Orthorhombic KLi5H4At2 from first principles

KLi5H4At2 was derived from Na3H2At (Immm; itself a constructed crystal) by replacing 83.3% of the Na by Li in an ordered pattern, then replacing Na by K.

Our DFT code relaxed the cell in r2SCAN, with our DFT code's soft PAW datasets, plane waves to 620 eV, Gaussian smearing of 0.02 eV. A copy was also relaxed with the hybrid HSE06 (VASP), PBEsol (our DFT code) and the machine-learned potential PET-MAD-S 1.6.

Computing times, on virtual CPUs of a shared AMD EPYC server
Method | k-points | One run
r2SCAN (our DFT code) | 5×5×5 | 95 s on 1 CPU
PBEsol (our DFT code) | 5×5×5 | 55 s on 1 CPU
DSH (VASP) | 3×3×3 | not given
HSE06 (VASP) | 3×3×3 | not given
PET-MAD-S 1.6 | n/a | under 1 s on 1 CPU
One run is the wall time to compute the 12-atom cell from scratch, at fixed geometry with those k-points, plus any analysis of its bands, orbitals and charges, which differs between methods. One run of DSH (VASP) leaves out the run for its permittivity. Semilocal runs correct the energies, forces and stresses of HSE06 (VASP) for a coarse k-mesh, and a single run's time leaves them out.

Spin-orbit coupling splits the 6p bands of At by 2 eV or more, so the gaps, masses and densities of states of a method without it are rough. The HSE06 k-mesh is coarse, which can put its gap about 0.05 eV off.

The crystal is orthorhombic, C222 (No. 21), with a = 6.116 Å, b = 11.079 Å, c = 6.231 Å. Its sites are H 8l (0.229, 0.0690, 0.704); Li 4k (1/4, 1/4, 0.707), 2a (0, 0, 0), 2c (0, 1/2, 1/2), 2d (0, 0, 1/2); K 2b (0, 1/2, 0); At 4k (1/4, 1/4, 0.229). K has 4 At at 3.47 and 4 H at 2.59 Å.

Property | r2SCAN | HSE06 | PBEsol | PET-MAD-S 1.6
Band gap (eV) | 3.71 | 4.11 | 3.00 | n/a
Formation energy (eV/atom) | −0.650 | −0.642 | −0.567 | −0.605
Volume per atom (Å³) | 17.59 | 17.27 | 16.77 | 17.61
Harmonic-mean electron mass (m_e) | 0.712 | n/a | n/a | n/a
Mean electronic permittivity | 4.04 | n/a | 4.70 | n/a
Highest TO phonon at Γ (cm⁻¹) | 904 | n/a | 901 | 926

In r2SCAN the gap is indirect; the valence edge is mainly H s and At p; the conduction edge is mainly Li s. OFR2 in the program VASP has no result, as its relaxation didn't settle in 14 steps.

At 0 K, r2SCAN finds it unstable, with imaginary vibration at the zone centre (down to 228i cm⁻¹).